Relaxed point defects in PaVO5 (Pma2)

Each is one defect in a periodic cell, named by the atoms that it adds and removes. Nearby atoms may have rearranged, and its site needn't be the most stable one. Unless it was free, the lattice is the bulk crystal's, which may come from another functional.

One O vacancy (O59Pa12V12, net moment 2 μB), relaxed in r2SCAN:
83
Lattice="7.289 6.1837 4.1852 -7.289 6.1837 -4.1852 7.289 0 16.7409" pbc="T T T"
O -3.613 3.119 -1.97
O -5.421 6.527 -2.015
O -0.235 1.321 0.134
O -3.902 4.908 0.148
Pa -1.759 5.824 0.061
O -3.312 7.498 0.067
O -0.234 7.509 0.098
O -1.715 9.746 0.104
O -1.785 3.524 0.211
V 0.057 9.306 0.531
V 0.086 3.108 0.587
O -1.775 5.849 2.146
O 0.035 9.295 2.115
O 0.027 3.118 2.168
O 1.868 6.567 2.164
O 3.701 3.116 2.287
Pa -1.775 5.814 4.242
Pa 1.853 6.585 4.244
Pa 1.834 0.354 4.254
O 1.808 2.657 4.332
V 3.702 3.111 4.273
O 0.33 4.902 4.319
O 3.393 4.902 4.258
Pa 5.544 5.867 4.254
O -0.274 7.488 4.271
O 3.966 7.498 4.324
O 1.832 8.886 4.397
V 0.05 3.095 4.74
V 0.028 9.275 4.69
V 3.717 9.302 4.752
O 0.044 3.107 6.327
O 3.71 3.107 6.277
O -1.798 5.877 6.343
O 5.505 5.864 6.344
O 1.853 6.577 6.328
O 3.695 9.29 6.333
V 3.682 3.103 7.912
O 4.004 1.336 8.36
O 1.941 2.713 8.393
O 5.443 3.505 8.438
O 0.354 4.937 8.437
O 3.375 4.88 8.354
Pa 5.488 5.835 8.443
Pa 1.856 6.587 8.425
O 7.582 4.897 8.478
O -0.248 7.518 8.509
O 3.969 7.495 8.535
O 7 7.476 8.525
O 3.4 11.094 8.532
O 1.868 8.895 8.587
O 5.497 9.698 8.584
V 3.686 9.294 8.969
O 7.244 3.104 10.454
O 5.471 5.808 10.537
O 1.887 6.542 10.523
O 9.151 6.522 10.531
O 3.687 9.296 10.552
Pa 5.521 5.859 12.623
Pa 1.891 6.573 12.621
Pa 9.162 6.561 12.626
Pa 5.512 12.038 12.62
O 3.401 4.876 12.656
O 7.634 4.902 12.693
O 3.993 7.479 12.717
O 7.084 7.488 12.663
O 5.509 3.532 12.792
O 5.548 9.697 12.818
V 7.336 9.323 13.049
V 7.327 3.122 13.147
V 3.69 3.12 13.189
V 3.705 9.303 13.201
O 7.466 9.307 14.625
O 7.344 3.118 14.728
O 5.526 5.852 14.72
O 9.2 6.586 14.714
Pa 9.167 6.565 16.806
O 11.293 7.549 16.843
O 7.627 4.923 16.879
O 10.706 4.944 16.904
O 9.184 8.89 16.942
O 7.665 11.113 16.87
O 9.16 2.723 17.015
O 12.823 5.893 18.903
